Relaxed point defects in ZnIn2SnSb4 (I-42m)

Each is one defect in a periodic cell, named by the atoms that it adds and removes. Nearby atoms may have rearranged, and its site needn't be the most stable one. Unless it was free, the lattice is the bulk crystal's, which may come from another functional.

One Sb vacancy (In12Sb23Sn6Zn6, charge -3), relaxed in r2SCAN:
47
Lattice="3.215 -9.645 -6.4595 3.215 9.645 -6.4595 9.645 -3.215 6.4595" pbc="T T T"
In 6.447 -3.158 -9.672
Sb 5.094 1.843 -8.258
Sb 4.787 -4.686 -7.971
Sb 8.137 -1.638 -7.958
Zn 3.361 3.169 -6.605
Sn 6.354 0.015 -6.465
Zn 3.172 -3.27 -6.364
Zn 9.651 -3.211 -6.425
Zn 15.872 -3.143 -6.429
Sn 6.195 -6.497 -6.216
Sb 8.075 -4.718 -4.904
Sb 14.453 -4.746 -4.872
Sb 11.205 -1.66 -4.897
Sb 8.086 1.714 -4.923
Sb 4.731 4.786 -4.932
Sb 4.732 -1.69 -4.833
In 4.015 -7.938 -4.555
In 6.168 -9.303 -3.165
In 9.626 -6.347 -3.197
In 3.207 0.03 -3.17
In 9.617 0.016 -3.248
In 6.373 3.215 -3.218
In 6.385 -3.287 -3.122
In 12.906 -3.098 -3.106
Sb 4.637 -5.005 -1.703
Sb 11.254 -11.258 -1.601
Sb 11.353 1.535 -1.573
Sb 7.95 4.905 -1.554
Sb 7.972 -7.889 -1.473
Sb 11.348 -4.857 -1.479
Sb 7.914 -1.498 -1.518
Sb 1.47 -1.449 -1.46
Sb 4.812 1.616 -1.449
Zn 6.344 -6.273 -0.076
Sn 3.256 -3.168 -0.013
Sn 9.635 -3.162 0.029
Zn 6.334 0.004 0.042
Sn 9.62 3.185 0.007
Sn 9.714 -9.526 0.079
Sb 11.394 -1.478 1.53
Sb 7.976 -4.897 1.579
Sb 7.909 1.536 1.585
Sb 4.727 -1.389 1.662
Sb 11.654 -8.258 1.765
In 9.816 -6.492 3.206
In 6.374 -3.159 3.188
In 9.696 0.072 3.241

One Sb vacancy (In12Sb23Sn6Zn6, charge +2, atomic moments summing to 0.5 μB), relaxed in r2SCAN:
47
Lattice="3.215 -9.645 -6.4595 3.215 9.645 -6.4595 9.645 -3.215 6.4595" pbc="T T T"
In 6.432 -3.266 -9.764
In 6.138 3.523 -9.355
In 9.95 -0.319 -9.345
Sb 4.781 -4.735 -7.991
Sb 8.026 -1.759 -7.975
Sb 4.7 1.589 -7.999
Zn 9.664 -3.252 -6.489
Zn 3.294 -3.157 -6.508
Sn 6.416 -6.437 -6.407
Sn 6.449 0.012 -6.415
Sn 12.867 -0.032 -6.419
Zn 9.636 3.198 -6.439
Sn 6.397 6.436 -6.435
Sb 14.491 -4.796 -4.904
Sb 8.126 -4.738 -4.896
Sb 4.746 -1.664 -4.888
Sb 11.131 -1.693 -4.913
Sb 8.126 1.695 -4.889
Sb 4.736 4.698 -4.947
In 9.684 -6.411 -3.261
In 6.466 -3.172 -3.259
In 12.801 -3.244 -3.274
In 9.642 0.005 -3.225
In 3.273 0.077 -3.24
In 6.437 3.24 -3.245
Sb 11.328 -11.264 -1.604
Sb 1.595 -1.535 -1.62
Sb 11.347 1.541 -1.592
Sb 7.976 4.916 -1.588
Sb 8.026 -7.917 -1.507
Sb 11.327 -4.902 -1.532
Sb 4.963 -4.831 -1.509
Sb 7.967 -1.518 -1.546
Sb 4.911 1.588 -1.532
Zn 12.529 6.086 -0.352
Zn 6.465 0.06 -0.056
Sn 9.622 3.186 -0.053
Sn 9.658 -3.192 -0.004
Zn 12.83 -0.008 -0.046
Sb 11.375 -7.934 1.48
Sb 7.964 -4.888 1.522
Sb 4.911 -1.492 1.476
Sb 11.343 -1.515 1.549
Sb 7.967 1.521 1.547
In 9.657 -6.419 3.182
In 6.441 -3.191 3.19
In 9.706 0.059 3.206

One Sb vacancy (In12Sb23Sn6Zn6, charge -2, atomic moments summing to 0.5 μB), relaxed in r2SCAN:
47
Lattice="3.215 -9.645 -6.4595 3.215 9.645 -6.4595 9.645 -3.215 6.4595" pbc="T T T"
In 6.458 -3.174 -9.677
In 9.43 0.185 -9.626
Sb 5.075 1.845 -8.242
Sb 4.782 -4.665 -7.976
Sb 8.104 -1.663 -7.93
Zn 3.356 3.171 -6.596
Zn 15.868 -3.224 -6.469
Zn 3.171 -3.26 -6.369
Zn 9.662 -3.216 -6.412
Sn 6.345 0.03 -6.449
Sn 6.175 -6.472 -6.223
Sb 8.057 -4.705 -4.903
Sb 11.2 -1.671 -4.881
Sb 8.096 1.714 -4.918
Sb 4.737 4.773 -4.929
Sb 14.467 -4.727 -4.831
Sb 4.721 -1.681 -4.836
In 3.978 -7.843 -4.455
In 9.62 -6.332 -3.216
In 3.218 0.046 -3.175
In 9.615 0.014 -3.242
In 6.386 3.214 -3.215
In 6.381 -3.261 -3.128
In 12.89 -3.098 -3.076
Sb 4.657 -5.014 -1.738
Sb 11.294 -11.227 -1.578
Sb 11.354 1.533 -1.565
Sb 7.95 -7.893 -1.518
Sb 11.325 -4.864 -1.467
Sb 1.497 -1.473 -1.482
Sb 7.909 -1.488 -1.516
Sb 7.957 4.913 -1.548
Sb 4.8 1.643 -1.446
Zn 6.323 -6.284 -0.085
Sn 3.255 -3.21 -0.028
Sn 9.629 -3.15 0.035
Zn 6.356 0.055 0.013
Sn 9.643 3.209 0.002
Sn 9.677 -9.54 0.077
Sb 11.391 -1.474 1.535
Sb 7.975 -4.91 1.562
Sb 4.777 -1.416 1.604
Sb 7.924 1.563 1.581
Sb 11.632 -8.258 1.733
In 9.791 -6.503 3.205
In 6.406 -3.17 3.219
In 9.711 0.098 3.23

One Zn vacancy (In12Sb24Sn6Zn5, charge -2), relaxed in r2SCAN:
47
Lattice="3.215 -9.645 -6.4595 3.215 9.645 -6.4595 9.645 -3.215 6.4595" pbc="T T T"
In 6.36 -3.165 -9.746
Sb 4.749 -4.766 -8.041
Sb 8.11 -1.688 -8.041
Sb 4.741 1.679 -8.031
Zn 9.657 -3.208 -6.478
Sn 6.432 -0.002 -6.473
Zn 3.221 3.223 -6.463
Sn 6.386 -6.47 -6.435
Sb 4.599 -8.259 -5.095
Sb 14.669 -4.611 -5.044
Sb 8.11 -4.753 -4.927
Sb 4.731 -1.692 -4.911
Sb 11.191 -1.686 -4.903
Sb 8.115 1.689 -4.895
Sb 4.752 4.768 -4.91
In 6.356 -9.585 -3.315
In 3.274 -6.511 -3.306
In 12.913 -3.278 -3.281
In 9.636 -6.434 -3.232
In 6.431 -3.225 -3.241
In 3.16 -0.073 -3.188
In 9.667 0.004 -3.224
In 6.42 3.229 -3.22
Sb 7.932 -7.973 -1.572
Sb 4.904 -4.935 -1.574
Sb 11.341 -4.905 -1.556
Sb 7.965 -1.535 -1.553
Sb 4.881 1.523 -1.562
Sb 7.988 4.896 -1.551
Sb 11.333 1.56 -1.541
Sb 11.439 -11.431 -1.375
Sb 1.455 -1.438 -1.395
Sn 9.663 -9.66 -0.05
Sn 3.222 -3.203 -0.056
Zn 12.863 -6.476 -0.011
Zn 6.453 -6.42 0.003
Sn 9.658 -3.217 0.01
Zn 6.415 -0.001 0.001
Sn 9.682 3.254 0.066
Sb 11.318 -7.976 1.573
Sb 7.973 -4.897 1.593
Sb 4.901 -1.543 1.573
Sb 11.333 -1.527 1.584
Sb 7.962 1.519 1.562
In 9.732 -6.374 3.287
In 6.499 -3.138 3.292
In 9.57 -0.062 3.283

One Zn vacancy (In12Sb24Sn6Zn5, charge -1, atomic moments summing to 0.5 μB), relaxed in r2SCAN:
47
Lattice="3.215 -9.645 -6.4595 3.215 9.645 -6.4595 9.645 -3.215 6.4595" pbc="T T T"
In 6.353 -3.15 -9.738
Sb 4.752 -4.762 -8.037
Sb 8.104 -1.682 -8.041
Sb 4.739 1.667 -8.033
Zn 3.223 -3.252 -6.474
Zn 9.654 -3.211 -6.484
Sn 6.429 -0.005 -6.466
Zn 3.221 3.224 -6.462
Sn 6.384 -6.468 -6.435
Sb 4.58 -8.281 -5.137
Sb 14.683 -4.608 -5.071
Sb 8.109 -4.755 -4.928
Sb 4.731 -1.7 -4.904
Sb 11.183 -1.692 -4.905
Sb 8.109 1.69 -4.9
Sb 4.737 4.762 -4.9
In 6.342 -9.575 -3.301
In 3.275 -6.527 -3.284
In 12.916 -3.283 -3.283
In 9.639 -6.43 -3.237
In 6.444 -3.224 -3.24
In 3.19 -0.029 -3.197
In 9.66 0.001 -3.227
In 6.424 3.229 -3.219
Sb 7.93 -7.961 -1.579
Sb 4.898 -4.924 -1.579
Sb 11.344 -4.913 -1.562
Sb 7.968 -1.541 -1.55
Sb 4.894 1.533 -1.548
Sb 11.316 1.549 -1.535
Sb 7.983 4.889 -1.548
Sb 11.424 -11.406 -1.407
Sb 1.5 -1.471 -1.439
Sn 9.652 -9.649 -0.018
Zn 6.444 -6.425 0.01
Sn 3.234 -3.211 0.009
Sn 9.666 -3.22 0.002
Zn 6.431 0.001 -0.003
Sn 9.678 3.254 0.07
Sb 11.338 -7.968 1.578
Sb 7.964 -4.899 1.575
Sb 4.916 -1.518 1.586
Sb 11.332 -1.524 1.577
Sb 7.96 1.519 1.566
In 9.686 -6.395 3.295
In 6.488 -3.163 3.297
In 9.59 -0.046 3.275

One Sn vacancy (In12Sb24Sn5Zn6, charge -4), relaxed in r2SCAN:
47
Lattice="3.215 -9.645 -6.4595 3.215 9.645 -6.4595 9.645 -3.215 6.4595" pbc="T T T"
Zn 6.429 -0.006 -12.856
In 6.595 -3.15 -9.581
In 9.576 -0.144 -9.605
In 6.285 3.147 -9.584
Sb 4.763 -4.718 -7.998
Sb 7.941 -1.488 -7.77
Sb 4.961 1.473 -7.763
Zn 9.59 -3.149 -6.595
Zn 3.306 3.137 -6.591
Sn 6.431 -6.453 -6.457
Sn 6.425 6.393 -6.464
Zn 3.309 -3.105 -6.353
Sn 12.84 0.016 -6.437
Zn 9.532 3.1 -6.347
Sb 7.856 1.435 -5.159
Sb 4.965 -1.448 -5.128
Sb 8.102 -4.718 -4.913
Sb 11.153 -1.703 -4.897
Sb 4.727 4.722 -4.888
Sb 4.745 -8.113 -4.835
Sb 14.548 -4.744 -4.805
In 9.56 0.128 -3.365
In 6.555 3.129 -3.353
In 6.271 -3.16 -3.332
In 3.278 -0.13 -3.329
In 9.626 -6.41 -3.222
In 12.858 3.21 -3.231
In 9.642 6.419 -3.234
In 12.926 -3.047 -3.126
Sb 7.93 -7.973 -1.565
Sb 4.9 -4.928 -1.562
Sb 11.352 -4.886 -1.557
Sb 7.962 -1.548 -1.636
Sb 4.889 1.53 -1.612
Sb 11.313 1.503 -1.564
Sb 7.952 4.867 -1.559
Sb 11.332 -11.323 -1.536
Sb 1.532 -1.519 -1.544
Zn 6.447 -0.006 -0.073
Sn 9.635 -3.202 -0.022
Sn 9.688 3.24 0.009
Sb 11.364 -7.943 1.549
Sb 7.942 -4.921 1.53
Sb 4.901 -1.52 1.539
Sb 7.959 1.537 1.544
Sb 11.354 -1.534 1.551
In 9.674 0.008 3.231

One Sn vacancy (In12Sb24Sn5Zn6, charge -2, atomic moments summing to 1 μB), relaxed in r2SCAN:
47
Lattice="3.215 -9.645 -6.4595 3.215 9.645 -6.4595 9.645 -3.215 6.4595" pbc="T T T"
In 6.522 -3.154 -9.597
In 9.597 -0.082 -9.646
In 6.305 3.166 -9.622
Sb 4.761 -4.719 -7.984
Sb 8.02 -1.537 -7.832
Sb 4.942 1.527 -7.787
Zn 9.622 -3.196 -6.483
Zn 3.241 3.152 -6.511
Sn 6.42 6.403 -6.468
Zn 3.249 -9.639 -6.441
Sn 6.439 -6.436 -6.447
Zn 3.334 -3.092 -6.354
Zn 9.547 3.128 -6.44
Sb 5.023 -1.412 -5.119
Sb 7.874 1.469 -5.146
Sb 4.74 -8.1 -4.857
Sb 8.1 -4.727 -4.878
Sb 14.567 -4.727 -4.858
Sb 11.192 -1.688 -4.89
Sb 4.72 4.734 -4.891
In 6.284 -3.15 -3.314
In 3.286 -0.126 -3.325
In 9.539 0.057 -3.338
In 6.471 3.114 -3.316
In 9.661 -6.413 -3.22
In 12.855 3.195 -3.241
In 9.629 6.429 -3.232
In 12.937 -3.106 -3.133
Sb 7.954 -7.966 -1.564
Sb 4.88 -4.917 -1.574
Sb 7.939 -1.56 -1.605
Sb 1.533 -1.539 -1.569
Sb 4.867 1.509 -1.582
Sb 11.299 1.488 -1.59
Sb 7.927 4.864 -1.585
Sb 11.334 -11.327 -1.541
Sb 11.362 -4.887 -1.528
Zn 6.442 -0.004 -0.051
Sn 9.652 -9.619 0.009
Sn 9.611 -3.226 -0.016
Sn 9.679 3.234 0.011
Sb 11.377 -7.923 1.542
Sb 7.907 -4.944 1.548
Sb 4.894 -1.524 1.54
Sb 7.966 1.534 1.543
Sb 11.326 -1.564 1.566
In 9.666 0.013 3.237

One Sn vacancy (In12Sb24Sn5Zn6, charge -3, atomic moments summing to 0.5 μB), relaxed in r2SCAN:
47
Lattice="3.215 -9.645 -6.4595 3.215 9.645 -6.4595 9.645 -3.215 6.4595" pbc="T T T"
Zn 6.437 -0.01 -12.88
In 6.516 -3.171 -9.603
In 9.597 -0.074 -9.637
In 6.324 3.163 -9.601
Sb 4.741 -4.727 -7.987
Sb 7.986 -1.536 -7.853
Sb 4.956 1.484 -7.811
Sn 6.439 -6.448 -6.471
Zn 9.605 -3.178 -6.491
Zn 3.295 3.141 -6.525
Sn 6.425 6.401 -6.468
Sn 12.853 0.019 -6.443
Zn 3.313 -3.103 -6.325
Zn 9.537 3.112 -6.34
Sb 7.864 1.442 -5.166
Sb 4.981 -1.447 -5.139
Sb 4.74 -8.102 -4.864
Sb 8.08 -4.727 -4.889
Sb 11.165 -1.681 -4.884
Sb 4.743 4.726 -4.882
Sb 14.538 -4.743 -4.842
In 6.261 -3.148 -3.318
In 3.286 -0.132 -3.335
In 9.554 0.129 -3.349
In 6.546 3.12 -3.336
In 9.637 -6.414 -3.218
In 12.915 -3.096 -3.137
Sb 4.907 -4.922 -1.551
Sb 1.54 -1.521 -1.555
Sb 7.955 -1.543 -1.631
Sb 4.888 1.521 -1.611
Sb 11.326 1.497 -1.562
Sb 7.934 4.887 -1.57
Sb 11.335 -11.323 -1.536
Sb 7.937 -7.958 -1.549
Sb 11.351 -4.898 -1.542
Zn 6.441 -0.008 -0.069
Sn 9.63 -3.203 -0.029
Sn 9.67 3.228 0.006
Sb 7.94 -4.917 1.536
Sb 4.896 -1.521 1.543
Sb 7.951 1.531 1.542
Sb 11.364 -7.945 1.56
Sb 11.349 -1.547 1.553
In 9.645 -6.432 3.229
In 6.43 -3.216 3.226
In 9.668 0.006 3.228

One Sn vacancy (In12Sb24Sn5Zn6, charge -1, atomic moments summing to 0.5 μB), relaxed in r2SCAN:
47
Lattice="3.215 -9.645 -6.4595 3.215 9.645 -6.4595 9.645 -3.215 6.4595" pbc="T T T"
In 9.627 -0.039 -9.678
In 6.475 -3.184 -9.632
In 6.374 3.174 -9.648
Sb 4.746 -4.722 -7.985
Sb 8.088 -1.621 -7.937
Sb 4.865 1.596 -7.864
Sn 6.446 -6.424 -6.461
Sn 6.415 6.399 -6.471
Zn 9.634 -3.2 -6.405
Zn 3.322 -3.092 -6.371
Zn 9.569 3.128 -6.442
Sb 5.016 -1.415 -5.116
Sb 7.892 1.493 -5.095
Sb 4.751 -8.104 -4.894
Sb 8.091 -4.729 -4.862
Sb 14.553 -4.741 -4.88
Sb 11.193 -1.658 -4.883
Sb 4.735 4.723 -4.887
In 6.303 -3.136 -3.303
In 3.295 -0.117 -3.317
In 9.545 0.056 -3.307
In 6.464 3.124 -3.289
In 9.663 -6.411 -3.218
In 12.917 -3.138 -3.167
In 12.857 3.192 -3.238
In 9.622 6.429 -3.226
Sb 7.965 -7.966 -1.56
Sb 4.9 -4.914 -1.564
Sb 7.94 -1.551 -1.584
Sb 1.539 -1.537 -1.574
Sb 4.869 1.513 -1.573
Sb 11.302 1.491 -1.578
Sb 7.915 4.881 -1.573
Sb 11.338 -11.334 -1.548
Sb 11.355 -4.882 -1.532
Sn 9.666 -9.624 0.002
Sn 9.605 -3.235 -0.01
Zn 0.03 -0.005 0.005
Zn 6.438 0.002 -0.038
Zn 12.838 -0.047 0.02
Sn 9.654 3.224 0.013
Sb 4.896 -1.534 1.531
Sb 11.38 -7.931 1.552
Sb 7.906 -4.946 1.563
Sb 11.31 -1.584 1.582
Sb 7.956 1.528 1.551
In 9.662 0.01 3.234

One In vacancy (In11Sb24Sn6Zn6, charge -3), relaxed in r2SCAN:
47
Lattice="3.215 -9.645 -6.4595 3.215 9.645 -6.4595 9.645 -3.215 6.4595" pbc="T T T"
In 6.437 -3.21 -9.679
Sb 5.014 1.877 -8.226
Sb 4.76 -4.756 -7.973
Sb 8.117 -1.647 -8.003
Zn 3.323 3.122 -6.585
Zn 9.655 -3.2 -6.468
Sn 6.333 0.032 -6.508
Sn 6.405 -6.506 -6.411
Zn 3.323 -9.516 -6.314
Sb 8.106 1.672 -4.952
Sb 8.113 -4.741 -4.926
Sb 14.539 -4.705 -4.869
Sb 4.745 -1.733 -4.896
Sb 11.21 -1.687 -4.915
Sb 4.736 4.758 -4.94
Sb 4.592 -7.818 -4.665
In 6.345 -9.573 -3.327
In 9.642 -0.005 -3.254
In 6.428 3.213 -3.268
In 9.643 -6.409 -3.221
In 6.347 -3.348 -3.164
In 3.198 -0.056 -3.222
In 12.92 -3.113 -3.117
Sb 4.587 -5.118 -1.821
Sb 7.941 -7.971 -1.569
Sb 7.944 -1.576 -1.581
Sb 4.902 1.517 -1.565
Sb 11.353 1.531 -1.567
Sb 7.975 4.89 -1.563
Sb 11.341 -11.308 -1.5
Sb 11.361 -4.91 -1.513
Sb 1.482 -1.516 -1.494
Zn 6.309 -6.339 -0.168
Sn 3.275 -3.265 -0.093
Sn 9.637 -3.228 -0.001
Zn 6.438 -0.023 -0.011
Sn 9.68 3.218 0.005
Sn 9.698 -9.537 0.061
Zn 12.761 -6.547 0.13
Sb 7.913 -4.926 1.512
Sb 11.37 -1.539 1.522
Sb 4.875 -1.531 1.551
Sb 7.972 1.528 1.555
Sb 11.495 -8.205 1.82
In 9.714 -6.457 3.145
In 6.459 -3.186 3.23
In 9.679 -0.012 3.233

One In vacancy (In11Sb24Sn6Zn6, charge -2, atomic moments summing to 0.5 μB), relaxed in r2SCAN:
47
Lattice="3.215 -9.645 -6.4595 3.215 9.645 -6.4595 9.645 -3.215 6.4595" pbc="T T T"
In 6.444 -3.205 -9.689
Sb 5.038 1.864 -8.225
Sb 4.758 -4.741 -7.995
Sb 8.105 -1.652 -7.993
Zn 3.333 3.125 -6.585
Zn 9.657 -3.204 -6.464
Sn 6.338 0.032 -6.494
Zn 3.252 -9.572 -6.363
Sn 6.395 -6.464 -6.417
Zn 3.168 -3.295 -6.359
Sb 8.106 -4.734 -4.908
Sb 14.522 -4.718 -4.871
Sb 4.758 -1.724 -4.88
Sb 11.212 -1.697 -4.908
Sb 8.099 1.681 -4.948
Sb 4.734 4.752 -4.942
Sb 4.569 -7.898 -4.753
In 6.349 -9.561 -3.251
In 9.63 -0.014 -3.266
In 6.417 3.209 -3.261
In 9.656 -6.408 -3.23
In 3.203 -0.039 -3.228
In 6.349 -3.34 -3.145
In 12.929 -3.112 -3.108
Sb 4.573 -5.092 -1.804
Sb 7.939 -1.57 -1.569
Sb 11.34 1.508 -1.568
Sb 7.961 4.885 -1.562
Sb 11.335 -11.316 -1.535
Sb 7.961 -7.94 -1.544
Sb 11.364 -4.91 -1.513
Sb 1.509 -1.526 -1.506
Sb 4.885 1.522 -1.55
Zn 6.304 -6.335 -0.145
Sn 3.274 -3.257 -0.056
Sn 9.647 -3.223 -0.003
Zn 6.436 -0.011 -0.009
Sn 9.675 3.215 -0.003
Sn 9.704 -9.571 0.06
Sb 7.93 -4.931 1.514
Sb 11.377 -1.534 1.516
Sb 4.866 -1.503 1.56
Sb 7.976 1.528 1.551
Sb 11.539 -8.176 1.76
In 9.708 -6.478 3.192
In 6.44 -3.202 3.233
In 9.684 -0.01 3.22

One interstitial Sb atom (In12Sb25Sn6Zn6, charge +1), loosely relaxed in r2SCAN:
49
Lattice="3.215 -9.645 -6.4595 3.215 9.645 -6.4595 9.645 -3.215 6.4595" pbc="T T T"
In 6.455 -3.303 -9.713
Sb 8.084 -1.649 -8.097
Sb 4.767 1.661 -8.081
Sb 4.762 -4.672 -7.972
Sn 6.648 -6.205 -6.562
Zn 9.706 -3.115 -6.594
Zn 3.223 -3.096 -6.469
Sn 6.443 0.02 -6.493
Zn 9.618 3.284 -6.404
Sn 6.449 6.429 -6.33
Sb 15.483 -1.837 -5.51
Sb 11.237 -1.641 -5.041
Sb 4.707 4.66 -4.956
Sb 14.268 -5.201 -4.921
Sb 8.246 -4.545 -4.927
Sb 4.748 -1.618 -4.9
Sb 8.144 1.663 -4.934
Sb 5.148 -7.498 -4.602
In 12.922 -3.205 -3.398
In 9.647 -6.335 -3.25
In 6.445 -3.155 -3.257
In 9.676 -0.059 -3.311
In 6.441 3.187 -3.302
In 12.822 3.214 -3.26
In 6.446 -9.586 -3.197
In 3.236 0.099 -3.241
In 9.673 6.399 -3.163
In 3.157 -6.107 -3.026
Sb 11.278 -11.022 -1.658
Sb 1.694 -1.677 -1.652
Sb 7.874 -7.766 -1.579
Sb 11.378 -4.821 -1.606
Sb 7.979 -1.509 -1.57
Sb 11.314 1.471 -1.621
Sb 7.935 4.85 -1.589
Sb 4.948 1.538 -1.54
Sb 4.971 -4.744 -1.427
Sn 9.575 -9.408 -0.062
Zn 12.849 -0.062 -0.096
Sn 9.416 2.934 -0.114
Zn 12.766 5.541 -0.055
Sn 9.649 -3.205 -0.034
Zn 6.359 -0.124 -0.014
Sb 11.338 -7.834 1.526
Sb 11.327 -1.513 1.515
Sb 7.974 -4.85 1.568
Sb 7.774 1.42 1.581
Sb 4.895 -1.52 1.661
In 9.752 0.157 3.13

One interstitial Sb atom (In12Sb25Sn6Zn6, charge +3), loosely relaxed in r2SCAN:
49
Lattice="3.215 -9.645 -6.4595 3.215 9.645 -6.4595 9.645 -3.215 6.4595" pbc="T T T"
In 6.48 -3.107 -9.726
In 6.378 3.196 -9.687
Sb 8.145 -1.646 -8
Sb 4.729 1.679 -7.978
Sb 4.898 -4.618 -7.924
Sn 6.446 0.023 -6.456
Zn 3.228 3.236 -6.472
Sn 6.401 6.347 -6.51
Sn 6.448 -6.409 -6.393
Zn 3.273 -3.236 -6.382
Zn 9.632 -3.153 -6.427
Sn 12.855 0.018 -6.426
Zn 9.624 3.23 -6.421
Sb 4.721 -8.105 -4.903
Sb 8.112 -4.67 -4.869
Sb 14.526 -4.698 -4.915
Sb 11.144 -1.652 -4.882
Sb 4.726 -1.614 -4.89
Sb 8.101 1.706 -4.88
Sb 4.706 4.755 -4.883
In 12.874 -3.143 -3.263
In 3.098 0.003 -3.257
In 6.406 3.225 -3.257
In 6.41 -9.533 -3.173
In 9.544 -6.377 -3.165
In 6.291 -3.248 -3.226
In 9.65 0.069 -3.214
In 9.518 6.288 -3.045
Sb 11.527 -5.039 -1.672
Sb 7.993 -1.629 -1.589
Sb 11.364 1.536 -1.56
Sb 4.773 1.593 -1.64
Sb 11.336 -11.339 -1.512
Sb 7.959 -7.93 -1.478
Sb 4.873 -4.973 -1.544
Sb 1.53 -1.564 -1.548
Sb 7.844 4.791 -1.408
Sn 9.819 -3.394 -0.165
Zn 6.223 0.093 -0.134
Zn 0.061 -0.038 -0.002
Sn 9.71 3.196 -0.01
Sb 7.968 -4.853 1.541
Sb 11.233 -1.47 1.522
Sb 7.914 -1.45 1.484
Sb 11.332 -7.949 1.564
Sb 4.812 -1.596 1.614
Sb 7.919 1.588 1.563
In 9.648 -6.417 3.216
In 9.714 0.192 3.443

One interstitial Sb atom (In12Sb25Sn6Zn6, charge -1), relaxed in r2SCAN:
49
Lattice="3.215 -9.645 -6.4595 3.215 9.645 -6.4595 9.645 -3.215 6.4595" pbc="T T T"
In 6.303 -3.25 -9.681
In 9.659 -0.028 -9.581
In 6.406 3.266 -9.623
Sb 8.044 -1.697 -7.975
Sb 4.85 -4.987 -7.916
Sb 4.674 1.759 -7.944
Zn 3.375 -3.331 -6.522
Sn 6.416 0.062 -6.456
Zn 9.689 -3.063 -6.406
Sn 12.889 0.044 -6.375
Sn 6.381 6.425 -6.439
Sn 6.64 -6.438 -6.35
Zn 9.571 3.307 -6.312
Sb 4.742 -1.676 -4.962
Sb 8.239 -4.673 -4.852
Sb 14.901 -4.427 -4.938
Sb 4.662 4.761 -4.907
Sb 4.897 -7.99 -4.775
Sb 11.175 -1.57 -4.803
Sb 8.056 1.736 -4.839
Sb 12.879 -7.19 -4.322
In 6.44 -3.168 -3.257
In 12.984 -3.139 -3.32
In 3.213 0.075 -3.348
In 9.412 -6.587 -3.156
In 6.36 3.266 -3.213
In 9.571 0.081 -3.137
Sb 11.761 -5.402 -2.129
Sb 7.864 5.101 -1.656
Sb 1.61 -1.517 -1.639
Sb 4.927 1.499 -1.575
Sb 11.305 1.693 -1.57
Sb 4.907 -4.854 -1.52
Sb 8.051 -1.646 -1.52
Sb 11.252 -11.543 -1.282
Sb 7.818 -7.967 -1.321
Sn 9.894 -3.493 -0.266
Zn 6.428 -0.126 -0.196
Sn 9.914 3.789 -0.243
Zn 0.425 0.149 -0.016
Zn 12.704 0.085 0.047
Sb 8.004 -4.793 1.511
Sb 11.194 -1.566 1.475
Sb 4.845 -1.475 1.508
Sb 11.396 -7.891 1.556
Sb 7.35 0.844 2.033
In 6.441 -3.125 3.144
In 9.629 -6.368 3.158
In 9.591 -0.362 3.454

One interstitial Sb atom (In12Sb25Sn6Zn6, charge -3), relaxed in r2SCAN:
49
Lattice="3.215 -9.645 -6.4595 3.215 9.645 -6.4595 9.645 -3.215 6.4595" pbc="T T T"
In 6.608 -3.116 -9.454
Sb 4.969 -4.881 -7.887
Sb 4.763 1.916 -7.851
Sb 8.272 -1.597 -7.782
Zn 3.333 -3.322 -6.555
Sn 6.444 0.109 -6.412
Sn 6.593 -6.5 -6.304
Zn 9.768 -3.174 -6.316
Zn 9.521 3.297 -6.256
Sn 6.361 6.466 -6.336
Sb 4.691 -1.637 -4.976
Sb 4.513 4.808 -4.939
Sb 4.792 -8.107 -4.801
Sb 8.16 -4.673 -4.823
Sb 11.313 -1.653 -4.84
Sb 14.952 -4.489 -4.674
Sb 8.036 1.747 -4.731
Sb 13.118 -6.703 -4.519
In 3.155 0.079 -3.31
In 6.281 3.448 -3.27
In 9.46 -6.513 -3.162
In 3.248 -6.323 -3.197
In 6.379 -3.118 -3.236
In 13.129 -3.02 -3.181
In 9.743 0.031 -3.217
In 12.77 3.266 -3.236
In 6.519 -9.605 -3.121
Sb 11.809 -5.34 -2.191
Sb 8.095 -1.611 -1.584
Sb 1.576 -1.536 -1.61
Sb 4.909 1.559 -1.633
Sb 7.865 5.041 -1.579
Sb 11.423 -11.319 -1.474
Sb 4.894 -4.809 -1.479
Sb 11.236 1.666 -1.497
Sb 7.861 -7.885 -1.3
Sn 8.52 2.4 -0.499
Zn 6.523 0.008 -0.3
Sn 9.815 -3.522 -0.224
Zn 0.174 0.037 -0.062
Sn 9.719 -9.606 0.023
Zn 12.613 0.043 0.025
Sb 11.161 -1.591 1.474
Sb 4.965 -1.393 1.535
Sb 11.356 -7.861 1.56
Sb 7.921 -4.783 1.584
Sb 7.212 0.794 2.114
In 9.736 0.08 3.234
In 6.419 -3.105 3.289

One interstitial Sb atom (In12Sb25Sn6Zn6, charge +2, atomic moments summing to 0.5 μB), loosely relaxed in r2SCAN:
49
Lattice="3.215 -9.645 -6.4595 3.215 9.645 -6.4595 9.645 -3.215 6.4595" pbc="T T T"
In 6.545 -3.314 -9.665
In 9.668 -0.037 -9.653
Sb 4.746 -4.656 -7.988
Sb 8.1 -1.658 -8.015
Sb 4.786 1.707 -8.042
Sn 6.553 -6.258 -6.545
Zn 9.673 -3.153 -6.51
Sn 6.441 0.04 -6.467
Sn 6.483 6.445 -6.381
Sb 15.164 -1.817 -5.497
Sb 11.231 -1.667 -4.99
Sb 4.772 4.692 -4.951
Sb 8.177 -4.619 -4.91
Sb 4.746 -1.624 -4.91
Sb 8.156 1.677 -4.921
Sb 14.366 -5.081 -4.818
Sb 4.991 -7.768 -4.74
In 9.655 -6.358 -3.267
In 6.462 -3.121 -3.261
In 9.689 -0.031 -3.288
In 3.263 0.12 -3.271
In 6.462 3.19 -3.274
In 12.867 -3.191 -3.245
In 9.62 6.344 -3.237
In 3.259 -6.187 -3.054
Sb 11.175 -11.046 -1.74
Sb 1.715 -1.671 -1.707
Sb 7.816 -7.76 -1.646
Sb 11.317 -4.849 -1.558
Sb 7.985 -1.48 -1.569
Sb 11.348 1.498 -1.604
Sb 7.923 4.885 -1.561
Sb 5.004 -4.743 -1.464
Sb 4.93 1.561 -1.54
Sn 9.49 -9.411 -0.103
Zn 12.87 -0.01 -0.06
Sn 9.526 3.061 -0.114
Zn 12.847 5.595 -0.087
Zn 6.402 -6.356 0.048
Zn 12.859 -6.323 -0.005
Sn 9.633 -3.173 -0.016
Zn 6.42 -0.024 -0.029
Sb 11.365 -7.927 1.492
Sb 11.34 -1.495 1.512
Sb 8.002 -4.881 1.554
Sb 4.943 -1.498 1.599
Sb 7.878 1.496 1.555
In 9.76 0.138 3.146
In 9.648 -6.478 3.169
